Relaxed structures from a DFT study of these cases:
- an O vacancy with added N near the interface of orthorhombic Hf0.5Zr0.5O2(100) on amorphous SiO2
- an O vacancy near the interface of orthorhombic Hf0.5Zr0.5O2(100) on amorphous SiO2

They can include metastable forms and reference structures, such as a clean host or a free molecule. Learned potentials proposed many of the starting structures, and made any amorphous part.

A periodic cell (Hf25NO173Si37Zr25, charge +3), relaxed in r2SCAN:
261
Lattice="11.3069 0 0 0.0483 11.343 0 0 0 25.8547" pbc="T T T"
O 9.657 7.975 0.004
O 11.174 10.26 0.004
O 6.723 1.041 0.137
O 2.848 5.976 0.195
O 4.919 7.628 0.238
O 9.29 1.849 0.265
O 0.283 6.727 0.35
O 7.236 8.804 0.258
O 2.425 10.884 0.349
O 4.851 4.062 0.408
Hf 1.066 4.903 0.845
Zr 2.438 1.805 0.899
Zr 9.097 4.084 0.917
Hf 3.535 9.264 1.027
Zr 11.284 8.591 1.151
Zr 6.823 10.67 1.24
Hf 5.923 2.739 1.344
Zr 4.642 5.8 1.266
Hf 10.469 0.585 1.399
Hf 8.223 7.383 1.4
O 8.794 10.7 1.739
O 4.261 1.551 1.764
O 10.906 3.667 1.81
O 6.581 6.176 1.869
O 1.841 8.422 1.888
O 0.939 1.076 2.446
O 7.699 3.302 2.425
O 2.041 3.408 2.404
O 5.343 10.078 2.422
O 8.892 5.593 2.596
O 9.92 7.91 2.556
O 6.505 1.005 2.74
O 3.272 5.588 2.7
O 4.15 7.938 2.688
O 11.048 10.214 2.679
O 5.307 3.978 3.018
O 0.722 6.101 2.972
O 7.491 8.637 3.001
O 3.015 10.713 3.032
O 9.797 1.592 3.101
Zr 4.607 0.488 3.596
Zr 0.28 2.834 3.569
Zr 7.056 5.101 3.629
Zr 2.404 7.306 3.592
Zr 9.269 9.684 3.689
Hf 7.969 1.796 3.991
Hf 3.438 4.058 3.994
Hf 10.312 6.288 3.987
Hf 5.644 8.581 3.962
Hf 1.264 10.87 3.961
O 3.492 1.964 4.459
O 10.339 4.221 4.513
O 5.836 6.521 4.502
O 1.262 8.786 4.533
O 8.111 11.087 4.548
O 0.52 1.269 5.039
O 7.322 3.541 5.065
O 2.764 5.802 5.137
O 9.58 8.085 5.062
O 5.071 10.329 5.058
O 1.677 3.55 5.218
O 8.469 5.825 5.246
O 6.196 1.284 5.337
O 3.964 8.067 5.335
O 10.712 10.374 5.29
O 4.709 4.247 5.713
O 0.177 6.517 5.743
O 6.975 8.814 5.718
O 2.481 11.065 5.729
O 9.182 1.998 5.774
Zr 2.301 1.782 6.245
Zr 0.063 8.626 6.247
Zr 9.145 4.073 6.253
Zr 4.594 6.32 6.268
Zr 6.893 10.878 6.278
Hf 10.369 0.608 6.613
Hf 5.909 2.878 6.611
Hf 1.384 5.132 6.614
Hf 8.146 7.431 6.581
Hf 3.665 9.679 6.619
O 4.159 1.77 7.177
O 10.967 3.979 7.179
O 6.439 6.279 7.178
O 1.901 8.594 7.194
O 8.692 10.826 7.24
O 0.826 1.121 7.638
O 7.662 3.448 7.733
O 3.15 5.651 7.698
O 9.891 7.962 7.672
O 5.424 10.245 7.707
O 2.008 3.383 7.899
O 8.831 5.691 7.873
O 11.036 10.195 7.897
O 6.554 1.179 7.99
O 4.254 7.999 8.003
O 9.779 1.779 8.444
O 5.302 4.006 8.398
O 0.763 6.289 8.376
O 7.526 8.57 8.404
O 3.066 10.832 8.368
Zr 4.727 0.687 8.881
Zr 0.19 2.89 8.894
Zr 7.026 5.22 8.876
Zr 2.403 7.491 8.876
Zr 9.259 9.705 8.951
Hf 3.476 4.064 9.204
Hf 10.224 6.456 9.207
Hf 1.215 10.814 9.186
Hf 7.958 1.965 9.327
Hf 5.718 8.75 9.293
O 5.844 6.664 9.843
O 3.552 2.041 9.892
O 10.418 4.403 9.88
O 1.302 8.796 9.892
O 8.327 11.313 10.042
O 0.544 1.239 10.199
O 2.781 5.84 10.249
O 9.639 8.103 10.276
O 5.12 10.548 10.345
O 7.377 3.732 10.44
O 8.409 5.971 10.439
O 10.743 10.349 10.511
O 6.208 1.544 10.62
O 1.651 3.576 10.572
O 4.041 8.242 10.797
O 2.402 11.098 10.929
O 4.668 4.279 11.004
O 6.978 9.045 11.006
O 9.222 2.239 11.2
O 0.139 6.578 11.169
Zr 4.527 6.306 11.36
Zr 2.291 1.667 11.463
Zr 9.152 4.324 11.513
Zr 6.841 11.126 11.59
Hf 10.261 0.571 11.656
Hf 1.392 5.217 11.733
Zr 11.272 8.608 11.798
Hf 7.954 7.511 11.859
Hf 3.706 9.942 11.959
Hf 6.071 3.137 12.126
O 1.878 9.058 12.438
O 6.164 6.125 12.512
O 11.041 4.198 12.645
O 9.302 8.723 12.644
O 0.452 1.633 12.653
O 3.65 0.863 12.833
O 8.531 11.192 12.8
O 2.869 6.145 12.878
O 8.875 5.889 12.986
O 6.209 1.369 13.128
O 5.489 10.431 13.056
O 7.775 3.744 13.25
O 10.831 10.557 13.166
O 2.028 3.497 13.271
Si 0.433 3.002 13.486
O 4.634 3.481 13.516
Si 9.359 10.021 13.626
O 7.084 8.064 13.672
Si 4.965 0.509 13.779
O 0.079 7.963 13.814
N 2.032 9.681 13.809
Si 6.185 6.824 14.049
O 3.421 9.636 13.954
Si 8.219 5.027 14.233
Si 3.312 3.562 14.4
Si 3.212 6.407 14.503
O 4.679 7.063 14.514
Si 1.177 8.507 14.842
O 11.195 2.82 14.925
O 6.902 5.681 14.928
O 8.897 9.747 15.113
O 3.153 4.953 15.175
O 2.173 7.31 15.263
O 4.835 0.703 15.377
O 2.909 2.351 15.381
O 9.271 4.954 15.436
O 0.262 0.387 15.982
Si 11.059 1.884 16.246
O 0.884 9.245 16.234
Si 4.122 1.834 16.35
O 9.538 7.48 16.377
O 9.482 1.774 16.541
O 5.022 3.192 16.482
Si 8.958 9 16.573
Si 9.559 5.893 16.765
Si 0.201 10.476 17.021
O 7.463 3.209 17.243
O 10.934 5.246 17.329
O 7.504 9.024 17.307
O 0.534 2.714 17.381
O 10.011 9.935 17.382
Si 5.992 3.652 17.712
O 3.664 1.388 17.829
Si 8.658 2.315 17.827
O 8.511 5.685 17.942
O 6.003 5.22 18.131
Si 11.105 3.893 18.234
O 0.855 11.039 18.388
O 8.043 1.068 18.626
O 9.682 3.238 18.69
Si 6.945 8.911 18.86
O 5.544 2.755 18.972
Si 7.283 5.858 18.956
O 5.347 9.035 19.184
Si 4.251 1.846 19.308
O 7.261 7.41 19.343
O 0.713 4.228 19.485
O 1.258 6.856 19.741
O 7.738 10.023 19.719
Si 8.422 0.108 19.871
Si 0.271 10.85 19.905
O 10.056 11.308 19.944
O 4.726 0.535 20.093
O 0.382 9.273 20.145
O 3.284 2.662 20.334
O 7.476 5.04 20.331
O 2.983 8.787 20.429
Si 1.189 5.402 20.454
Si 1.479 8.208 20.614
Si 4.595 8.791 20.622
O 1.001 0.349 21.036
O 2.672 5.11 20.985
O 7.978 0.844 21.218
O 5.11 4.304 21.16
Si 3.596 3.876 21.404
O 5.067 7.426 21.36
Si 6.612 4.597 21.629
Si 4.691 0.166 21.679
O 0.189 5.475 21.727
O 5.048 9.934 21.685
O 7.273 3.249 22.205
O 1.088 7.9 22.162
O 3.255 0.427 22.315
Si 7.248 1.651 22.375
Si 1.674 0.609 22.474
O 5.745 1.071 22.507
O 6.499 5.761 22.76
Si 0.439 6.589 22.871
Si 5.429 6.976 22.873
O 3.409 3.596 22.997
O 1.375 2.088 23.078
O 1.222 10.898 23.624
O 8.082 1.38 23.749
O 4.085 6.597 23.692
O 10.373 6.769 23.695
O 6.136 8.173 23.741
O 1.576 6.15 23.926
Si 2.496 2.787 24.057
Si 2.813 6.892 24.675
O 3.283 1.673 24.923
Si 7.918 1.875 25.245
O 2.632 8.426 25.172
Si 5.86 8.64 25.239
Si 1.13 11.082 25.209
Si 10.153 6.42 25.267
O 1.863 3.541 25.416
O 10.647 4.753 25.475
O 7.424 3.376 25.632
O 5.191 10.07 25.633
O 0.589 1.204 25.763
O 8.616 5.878 25.834

A periodic cell (Hf25NO173Si37Zr25, charge +4, net moment 1 μB), relaxed in r2SCAN:
261
Lattice="11.3069 0 0 0.0483 11.343 0 0 0 25.8547" pbc="T T T"
O 11.16 10.274 0.017
O 6.716 1.092 0.14
O 2.802 6.006 0.054
O 4.704 7.792 0.227
O 9.282 1.899 0.294
O 0.298 6.757 0.282
O 7.142 8.819 0.275
O 2.421 10.86 0.337
O 4.839 4.163 0.417
Zr 2.42 1.842 0.937
Zr 9.081 4.126 0.92
Hf 1.036 4.941 0.889
Zr 11.301 8.593 1.146
Zr 4.593 5.931 1.217
Zr 6.838 10.735 1.24
Hf 5.891 2.809 1.33
Hf 3.632 9.519 1.316
Hf 10.466 0.609 1.398
Hf 8.204 7.42 1.373
O 1.934 8.434 1.743
O 8.791 10.726 1.714
O 4.251 1.589 1.798
O 10.89 3.701 1.827
O 6.528 6.243 1.842
O 7.674 3.343 2.421
O 2.011 3.422 2.439
O 0.939 1.088 2.458
O 9.907 7.943 2.531
O 5.357 10.133 2.465
O 3.206 5.609 2.598
O 8.851 5.635 2.579
O 6.503 1.047 2.727
O 4.176 7.957 2.736
O 11.05 10.234 2.661
O 0.688 6.166 2.908
O 5.288 4.001 3.034
O 7.49 8.664 3.002
O 3.034 10.722 3.019
O 9.786 1.61 3.099
Zr 0.252 2.856 3.591
Zr 7.03 5.128 3.619
Zr 2.398 7.328 3.587
Zr 4.66 0.576 3.653
Zr 9.261 9.716 3.676
Hf 7.961 1.841 3.987
Hf 3.421 4.093 3.967
Hf 10.284 6.323 3.972
Hf 5.674 8.601 4.004
Hf 1.243 10.904 3.97
O 3.482 1.997 4.468
O 10.33 4.261 4.508
O 5.841 6.551 4.515
O 1.237 8.808 4.457
O 8.074 11.117 4.528
O 0.504 1.289 5.036
O 9.56 8.113 5.038
O 7.294 3.578 5.063
O 2.751 5.819 5.067
O 5.069 10.365 5.077
O 1.666 3.555 5.213
O 8.459 5.849 5.236
O 10.707 10.401 5.245
O 6.136 1.331 5.302
O 3.935 8.097 5.298
O 9.153 2.028 5.748
O 4.673 4.264 5.715
O 0.18 6.548 5.69
O 6.955 8.841 5.733
O 2.487 11.083 5.715
Zr 0.04 8.652 6.217
Zr 2.306 1.8 6.27
Zr 9.101 4.095 6.26
Zr 4.577 6.353 6.261
Zr 6.86 10.937 6.274
Hf 10.362 0.644 6.588
Hf 5.863 2.914 6.64
Hf 1.325 5.115 6.576
Hf 8.121 7.441 6.576
Hf 3.683 9.692 6.622
O 1.91 8.606 7.118
O 10.919 3.987 7.165
O 6.425 6.273 7.184
O 8.683 10.835 7.174
O 4.132 1.819 7.254
O 0.816 1.119 7.601
O 3.089 5.649 7.628
O 9.872 7.981 7.629
O 5.439 10.251 7.748
O 7.62 3.484 7.752
O 11.04 10.211 7.823
O 6.544 1.185 7.93
O 1.932 3.381 7.903
O 8.806 5.71 7.88
O 4.325 7.948 7.866
O 0.704 6.277 8.31
O 9.742 1.779 8.386
O 5.261 4.054 8.428
O 7.519 8.561 8.393
O 3.074 10.816 8.385
Zr 2.413 7.413 8.707
Zr 0.122 2.879 8.917
Zr 6.983 5.264 8.906
Zr 9.203 9.769 8.865
Zr 4.773 0.643 8.975
Hf 1.222 10.846 9.119
Hf 3.423 3.94 9.224
Hf 10.208 6.467 9.174
Hf 7.896 1.989 9.338
Hf 5.728 8.766 9.33
O 1.201 8.771 9.746
O 3.463 1.913 9.941
O 10.467 4.488 9.911
O 8.255 0.007 9.986
O 5.869 6.696 9.985
O 0.601 1.22 10.107
O 2.692 5.733 10.188
O 3.736 8.156 10.189
O 9.683 8.174 10.237
O 10.679 10.413 10.343
O 8.431 6.031 10.444
O 5.041 10.462 10.424
O 6.173 1.491 10.546
O 7.296 3.784 10.484
O 1.581 3.493 10.587
O 9.27 2.306 11.023
O 4.493 4.171 11.022
O 7.08 9.084 10.988
O 2.178 10.908 11.144
O 0.172 6.679 11.204
Zr 4.373 6.263 11.349
Zr 11.319 8.758 11.394
Zr 2.153 1.598 11.491
Zr 9.097 4.326 11.502
N 3.192 8.106 11.522
Hf 9.999 0.505 11.623
Hf 1.299 5.168 11.692
Zr 6.804 11.121 11.675
Hf 8.069 7.554 11.875
Hf 5.953 3.344 12.241
O 4.405 8.17 12.322
Hf 3.56 10.073 12.432
O 0.229 1.575 12.583
O 5.844 5.517 12.65
O 8.501 11.27 12.636
O 10.974 4.191 12.662
O 9.605 8.396 12.779
O 10.974 10.366 12.904
O 3.538 0.842 12.985
O 8.805 5.846 12.981
O 2.728 5.916 12.957
O 6.154 1.487 13.082
O 1.915 3.267 13.267
O 7.86 3.653 13.28
O 5.401 10.545 13.291
O 6.835 7.739 13.426
Si 0.287 2.916 13.454
O 4.48 3.352 13.657
Si 4.971 0.71 13.868
Si 6.05 6.473 14.005
Si 10.187 9.374 13.96
O 2.477 9.576 13.958
Si 8.268 4.941 14.257
Si 3.108 3.429 14.464
O 0.14 8.532 14.529
Si 3.101 6.223 14.564
O 4.623 6.719 14.681
O 11.075 2.719 14.9
O 6.957 5.564 14.973
Si 1.64 8.787 15.098
O 9.118 9.646 15.118
O 2.823 4.8 15.246
O 2.189 7.293 15.278
O 9.348 4.912 15.434
O 4.879 0.831 15.469
O 2.808 2.253 15.518
O 0.289 0.322 15.982
Si 11.014 1.802 16.236
O 9.573 7.399 16.419
Si 4.087 1.888 16.464
O 1.601 9.509 16.53
O 9.453 1.663 16.583
O 4.94 3.273 16.592
Si 9.156 8.962 16.629
Si 9.604 5.822 16.789
Si 0.479 10.51 17.134
O 0.521 2.645 17.336
O 7.439 3.152 17.273
O 10.984 5.189 17.341
O 7.725 9.13 17.383
O 10.373 9.735 17.375
Si 5.995 3.67 17.77
O 3.674 1.409 17.942
Si 8.648 2.264 17.854
O 8.56 5.593 17.967
Si 11.134 3.82 18.216
O 6.046 5.239 18.171
O 0.929 11.218 18.503
O 8.048 1.031 18.687
O 9.704 3.185 18.687
Si 7.064 8.932 18.889
Si 7.344 5.852 18.977
O 5.568 2.798 19.061
O 5.451 9.049 19.168
O 7.373 7.415 19.314
Si 4.284 1.878 19.4
O 0.794 4.163 19.432
O 1.306 6.848 19.686
O 7.787 10.01 19.843
Si 8.458 0.104 19.945
Si 0.323 10.896 19.98
O 10.088 11.273 19.995
O 4.769 0.559 20.162
O 0.509 9.314 20.17
O 3.326 2.681 20.445
O 7.5 5.061 20.374
Si 1.168 5.386 20.384
O 3.068 8.729 20.415
Si 1.554 8.179 20.591
Si 4.679 8.795 20.592
O 1.01 0.413 21.117
O 2.59 5.102 21.073
O 5.087 4.439 21.213
O 8.029 0.881 21.271
O 5.189 7.438 21.324
Si 3.598 3.928 21.476
O 0.035 5.503 21.548
Si 4.724 0.154 21.733
Si 6.616 4.637 21.66
O 5.074 9.922 21.693
O 1.151 7.807 22.139
O 7.215 3.261 22.234
O 3.29 0.406 22.384
Si 7.262 1.667 22.412
Si 1.716 0.637 22.533
O 5.786 1.029 22.582
O 6.561 5.802 22.807
Si 0.376 6.505 22.763
Si 5.467 6.996 22.848
O 1.428 2.114 23.146
O 3.462 3.638 23.078
O 4.068 6.548 23.558
O 1.516 5.857 23.729
O 10.371 6.757 23.661
O 1.236 10.906 23.653
O 8.122 1.43 23.776
O 6.033 8.216 23.782
Si 2.538 2.822 24.121
Si 2.723 6.664 24.427
O 2.312 8.237 24.827
O 3.323 1.712 24.993
Si 10.146 6.447 25.241
Si 1.117 11.094 25.23
Si 7.919 1.926 25.261
Si 5.749 8.726 25.265
O 1.875 3.558 25.487
O 10.636 4.778 25.497
O 7.409 3.424 25.638
O 5.152 10.182 25.697
O 0.591 1.22 25.781
O 8.606 5.913 25.815
O 9.656 8.005 25.839

A periodic cell (Hf25NO173Si37Zr25, charge +2, net moment 1 μB), relaxed in r2SCAN:
261
Lattice="11.3069 0 0 0.0483 11.343 0 0 0 25.8547" pbc="T T T"
O 9.668 7.998 0.004
O 11.174 10.277 0.016
O 6.721 1.074 0.14
O 2.864 6.009 0.155
O 4.944 7.649 0.213
O 7.254 8.841 0.25
O 9.294 1.887 0.286
O 0.323 6.778 0.314
O 4.862 4.106 0.397
O 2.431 10.909 0.363
Zr 2.418 1.835 0.935
Zr 9.106 4.119 0.925
Hf 1.083 4.965 0.901
Hf 3.547 9.283 1.011
Zr 11.283 8.611 1.169
Zr 6.818 10.7 1.246
Hf 5.911 2.775 1.341
Zr 4.637 5.839 1.269
Hf 10.462 0.607 1.412
Hf 8.219 7.404 1.391
O 8.786 10.734 1.733
O 4.248 1.597 1.78
O 10.91 3.692 1.815
O 6.58 6.202 1.865
O 1.856 8.448 1.863
O 7.684 3.329 2.424
O 2.026 3.414 2.431
O 5.321 10.1 2.409
O 0.928 1.092 2.453
O 9.902 7.934 2.549
O 8.885 5.611 2.583
O 4.165 7.924 2.643
O 6.488 1.028 2.728
O 3.215 5.593 2.653
O 11.035 10.238 2.674
O 0.696 6.132 2.928
O 5.289 4.027 3.007
O 7.474 8.669 2.977
O 3.009 10.738 3.043
O 9.781 1.615 3.101
Zr 4.597 0.52 3.603
Zr 0.257 2.85 3.588
Zr 7.052 5.118 3.629
Zr 2.412 7.337 3.585
Zr 9.254 9.712 3.689
Hf 5.634 8.609 3.946
Hf 7.946 1.821 3.993
Hf 3.426 4.08 3.993
Hf 10.3 6.309 3.984
Hf 1.255 10.886 3.969
O 3.492 1.989 4.469
O 10.329 4.248 4.512
O 5.83 6.548 4.499
O 1.222 8.798 4.488
O 8.073 11.107 4.528
O 0.506 1.282 5.037
O 9.549 8.101 5.04
O 7.293 3.561 5.063
O 2.746 5.814 5.099
O 5.063 10.353 5.06
O 1.666 3.548 5.209
O 8.447 5.838 5.236
O 3.911 8.102 5.244
O 6.161 1.313 5.317
O 10.686 10.393 5.26
O 9.157 2.021 5.747
O 4.685 4.261 5.72
O 0.17 6.535 5.699
O 6.939 8.828 5.699
O 2.477 11.075 5.731
Zr 4.571 6.366 6.237
Zr 11.341 8.646 6.227
Zr 2.31 1.792 6.272
Zr 9.101 4.085 6.268
Zr 6.851 10.92 6.272
Hf 10.367 0.644 6.593
Hf 5.872 2.892 6.643
Hf 1.332 5.108 6.584
Hf 8.107 7.443 6.569
Hf 3.681 9.69 6.619
O 1.913 8.601 7.122
O 4.14 1.773 7.222
O 10.92 3.986 7.168
O 6.398 6.272 7.211
O 8.679 10.847 7.172
O 0.825 1.115 7.612
O 3.107 5.645 7.635
O 9.853 7.979 7.615
O 5.427 10.262 7.741
O 7.632 3.483 7.754
O 4.345 7.948 7.831
O 11.036 10.205 7.83
O 6.547 1.182 7.948
O 1.95 3.391 7.901
O 8.781 5.709 7.868
O 0.701 6.287 8.283
O 9.746 1.788 8.383
O 5.287 3.976 8.439
O 7.505 8.598 8.355
O 3.068 10.794 8.387
Zr 2.428 7.396 8.699
Zr 0.149 2.872 8.919
Zr 6.937 5.272 8.924
Zr 9.185 9.775 8.861
Zr 4.758 0.655 8.972
Hf 10.202 6.44 9.147
Hf 1.221 10.825 9.135
Hf 3.439 4.017 9.248
Hf 7.899 2.005 9.336
Hf 5.736 8.792 9.351
O 1.201 8.749 9.766
O 3.44 1.899 9.915
O 10.494 4.47 9.903
O 8.278 0.043 9.991
O 0.57 1.201 10.125
O 3.771 8.122 10.145
O 2.55 5.741 10.194
O 6.117 6.845 10.162
O 9.651 8.15 10.19
O 10.662 10.39 10.341
O 8.484 5.973 10.409
O 5.023 10.474 10.437
O 7.27 3.79 10.504
O 6.17 1.501 10.563
O 1.562 3.467 10.598
O 7.139 9.194 10.948
O 9.267 2.312 11.021
O 4.405 4.071 11.089
O 2.187 10.915 11.125
O 0.106 6.665 11.229
Zr 4.358 6.218 11.283
Zr 11.263 8.719 11.383
Zr 2.16 1.609 11.473
Zr 9.105 4.319 11.502
N 3.241 8.101 11.496
Hf 10.005 0.507 11.608
Hf 1.278 5.17 11.691
Hf 7.955 7.521 11.745
Zr 6.815 11.156 11.685
Hf 5.935 3.336 12.24
O 4.452 8.204 12.264
Hf 3.567 10.066 12.399
O 0.221 1.558 12.616
O 5.831 5.467 12.632
O 10.949 4.173 12.669
O 9.488 8.412 12.709
O 8.503 11.33 12.652
O 2.693 5.933 12.949
O 8.779 5.868 12.946
O 10.936 10.341 12.896
O 3.524 0.843 12.987
O 6.149 1.496 13.113
O 1.913 3.267 13.267
O 7.873 3.659 13.299
O 6.784 7.729 13.343
O 5.392 10.556 13.299
Si 0.285 2.915 13.455
O 4.487 3.332 13.718
Si 4.95 0.718 13.868
Si 6.018 6.466 13.95
Si 10.111 9.332 13.901
O 2.424 9.55 13.897
Si 8.261 4.977 14.23
O 0.077 8.468 14.45
Si 3.093 3.439 14.47
Si 3.078 6.234 14.537
O 4.603 6.725 14.653
O 11.112 2.791 14.929
O 6.95 5.608 14.949
Si 1.572 8.77 15.026
O 9.08 9.61 15.098
O 2.806 4.817 15.241
O 2.164 7.3 15.268
O 9.343 4.968 15.417
O 4.845 0.832 15.476
O 2.774 2.275 15.541
O 0.281 0.381 15.956
Si 11.022 1.859 16.244
Si 4.058 1.891 16.465
O 9.597 7.423 16.479
O 1.51 9.514 16.454
O 9.456 1.712 16.58
O 4.911 3.274 16.619
Si 9.135 8.977 16.622
Si 9.59 5.835 16.791
Si 0.444 10.551 17.085
O 7.416 3.146 17.282
O 0.503 2.671 17.39
O 10.952 5.192 17.379
O 7.702 9.124 17.383
O 10.32 9.815 17.351
Si 5.973 3.656 17.788
O 3.656 1.396 17.945
Si 8.633 2.269 17.856
O 8.518 5.585 17.942
O 6.019 5.221 18.209
Si 11.098 3.835 18.271
O 0.915 11.269 18.448
O 8.052 1.012 18.67
O 9.665 3.188 18.72
Si 7.061 8.92 18.895
Si 7.331 5.84 18.984
O 5.566 2.758 19.068
O 5.452 9.031 19.188
O 7.376 7.404 19.321
Si 4.272 1.851 19.402
O 0.71 4.178 19.523
O 1.266 6.835 19.711
O 7.802 9.997 19.84
Si 8.467 0.096 19.935
Si 0.338 10.914 19.93
O 0.529 9.326 20.019
O 10.099 11.283 19.989
O 4.75 0.526 20.159
O 3.317 2.66 20.443
O 7.512 5.052 20.381
O 3.065 8.702 20.398
Si 1.183 5.39 20.451
Si 1.529 8.2 20.556
Si 4.672 8.763 20.61
O 2.662 5.115 21.005
O 1.033 0.38 21.098
O 5.115 4.371 21.204
O 8.036 0.868 21.262
O 5.183 7.409 21.342
Si 3.611 3.914 21.466
Si 4.718 0.134 21.735
Si 6.63 4.612 21.667
O 0.175 5.507 21.714
O 5.061 9.901 21.702
O 1.054 7.948 22.091
O 7.25 3.241 22.232
O 3.29 0.403 22.383
Si 7.273 1.646 22.415
Si 1.714 0.634 22.53
O 5.791 1.018 22.56
O 6.549 5.764 22.811
Si 0.441 6.638 22.841
Si 5.486 6.99 22.88
O 1.425 2.122 23.112
O 3.434 3.66 23.063
O 4.114 6.639 23.658
O 10.387 6.803 23.688
O 6.181 8.2 23.735
O 1.226 10.921 23.654
O 8.121 1.4 23.779
O 1.607 6.216 23.864
Si 2.522 2.832 24.114
Si 2.839 6.931 24.644
O 3.305 1.712 24.966
O 2.673 8.466 25.137
Si 5.883 8.671 25.23
Si 1.131 11.103 25.238
Si 7.925 1.907 25.268
Si 10.174 6.453 25.264
O 1.868 3.574 25.464
O 10.67 4.797 25.5
O 7.429 3.41 25.633
O 5.207 10.099 25.616
O 0.585 1.227 25.773
O 8.628 5.905 25.819
